Crystal record: Ca4ZnCu5Sn2 (Amm2)

This crystal was modelled from Ca2Zn3Al (P63/mmc; itself a constructed crystal) by replacing 83.3% of the Zn by Cu in an ordered pattern, then replacing Al by Sn.

Method
Our DFT code relaxed the cell in r2SCAN, with our DFT code's soft PAW datasets, plane waves to 500 eV, Gaussian smearing of 0.1 eV. That geometry also served for the hybrid HSE06 (our DFT code). A copy was also relaxed with PBEsol (our DFT code) and the machine-learned potential PET-OMAD-S.

Computing times, on virtual CPUs of a shared AMD EPYC server
Method | k-points | One run
r2SCAN (our DFT code) | 7×7×4 | 2.9 min on 1 CPU
r2SCAN (VASP) | 7×7×4 | not given
PBEsol (our DFT code) | 7×7×4 | 96 s on 1 CPU
MS-PBEl (VASP) | 7×7×4 | not given
r2SCAN+D3(BJ) (our DFT code) | 7×7×4 | 2.3 min on 1 CPU
HSE06 (our DFT code) | 7×7×4 | 2.1 min on 8 CPUs
HISS (our DFT code) | 7×7×4 | 1.8 min on 8 CPUs
PET-OMAD-S | n/a | under 1 s on 1 CPU
One run is the wall time to compute the 12-atom cell from scratch, at fixed geometry with those k-points, plus any analysis of its bands, orbitals and charges, which differs between methods.

HSE06 tends to make a metal's bands too wide and its moments too large, so a GGA is often nearer to measurement. The density of states is a broadened average over interpolated bands, and can be 20% or more from the value at the Fermi level itself.

Structure
data_Ca4ZnCu5Sn2
_symmetry_space_group_name_H-M 'Amm2'
_symmetry_Int_Tables_number 38
_cell_length_a 8.815
_cell_length_b 5.539
_cell_length_c 9.529
_cell_angle_alpha 90
_cell_angle_beta 90
_cell_angle_gamma 90
loop_
_atom_site_label
_atom_site_fract_x
_atom_site_fract_y
_atom_site_fract_z
Sn1 0.2544 0 0.0012
Ca1 0.3107 0 0.6658
Ca2 0.1919 0 0.3345
Cu1 0.5 0 0.1775
Zn1 0 0 0.8189
Cu2 0 0.2573 0.0875
Cu3 0.5 0.2343 0.4129

Properties
Property | Method and value
Formation energy (eV/atom) | r2SCAN gives −0.290, PBEsol gives −0.295, PET-OMAD-S gives −0.300
Volume per atom (Å³) | r2SCAN gives 19.39, PBEsol gives 18.86, PET-OMAD-S gives 18.84
Bulk modulus (GPa) | PET-OMAD-S gives 64
Density of states within 0.4 eV of E_F (states/eV per atom) | r2SCAN gives 0.42, HSE06 gives 0.35, PBEsol gives 0.44

It has no band gap in r2SCAN. It has none in HSE06 or HISS either.

Stability
At 0 K, PET-OMAD-S finds no imaginary vibration in a supercell of 48 atoms.